Relaxed structures: RbLiCdS2

In RbLiCdS2, every Li atom was replaced by Na or K. Each began in the structure of RbLiCdS2, and the atoms and the lattice relaxed within its symmetry.

RbLiCdS2 (I-4m2), relaxed in HSE06 (VASP):
{"group": "I-4m2", "cell": {"a": 4.208, "c": 13.962}, "sites": [["Cd", "2d", 0, 0.5, 0.75], ["Li", "2c", 0, 0.5, 0.25], ["Rb", "2a", 0, 0, 0], ["S", "4e", 0, 0, 0.3526]]}

RbLiCdS2 (I-4m2), relaxed in PBEsol (VASP):
{"group": "I-4m2", "cell": {"a": 4.151, "c": 13.667}, "sites": [["Cd", "2d", 0, 0.5, 0.75], ["Li", "2c", 0, 0.5, 0.25], ["Rb", "2a", 0, 0, 0], ["S", "4e", 0, 0, 0.356]]}

RbLiCdS2 (I-4m2), relaxed in rSCAN (GPAW):
{"group": "I-4m2", "cell": {"a": 4.191, "c": 13.822}, "sites": [["Cd", "2d", 0, 0.5, 0.75], ["Li", "2c", 0, 0.5, 0.25], ["Rb", "2a", 0, 0, 0], ["S", "4e", 0, 0, 0.354]]}

RbNaCdS2 (I-4m2), relaxed in HSE06 (VASP):
{"group": "I-4m2", "cell": {"a": 4.394, "c": 14.087}, "sites": [["Cd", "2d", 0, 0.5, 0.75], ["Na", "2c", 0, 0.5, 0.25], ["Rb", "2a", 0, 0, 0], ["S", "4e", 0, 0, 0.3543]]}

RbNaCdS2 (I-4m2), relaxed in PBEsol (VASP):
{"group": "I-4m2", "cell": {"a": 4.339, "c": 13.752}, "sites": [["Cd", "2d", 0, 0.5, 0.75], ["Na", "2c", 0, 0.5, 0.25], ["Rb", "2a", 0, 0, 0], ["S", "4e", 0, 0, 0.3582]]}

RbNaCdS2 (I-4m2), relaxed in rSCAN (GPAW):
{"group": "I-4m2", "cell": {"a": 4.364, "c": 13.933}, "sites": [["Cd", "2d", 0, 0.5, 0.75], ["Na", "2c", 0, 0.5, 0.25], ["Rb", "2a", 0, 0, 0], ["S", "4e", 0, 0, 0.3562]]}

RbKCdS2 (I-4m2), unstable to distortion according to a learned potential, relaxed in PBEsol (VASP):
{"group": "I-4m2", "cell": {"a": 4.61, "c": 13.946}, "sites": [["Cd", "2d", 0, 0.5, 0.75], ["K", "2c", 0, 0.5, 0.25], ["Rb", "2a", 0, 0, 0], ["S", "4e", 0, 0, 0.3619]]}

RbKCdS2 (I-4m2), unstable to distortion according to a learned potential, relaxed in r2SCAN (VASP):
{"group": "I-4m2", "cell": {"a": 4.649, "c": 14.239}, "sites": [["Cd", "2d", 0, 0.5, 0.75], ["K", "2c", 0, 0.5, 0.25], ["Rb", "2a", 0, 0, 0], ["S", "4e", 0, 0, 0.3605]]}

RbKCdS2 (I-4m2), unstable to distortion according to a learned potential, relaxed in rSCAN (GPAW):
{"group": "I-4m2", "cell": {"a": 4.635, "c": 14.195}, "sites": [["Cd", "2d", 0, 0.5, 0.75], ["K", "2c", 0, 0.5, 0.25], ["Rb", "2a", 0, 0, 0], ["S", "4e", 0, 0, 0.3602]]}
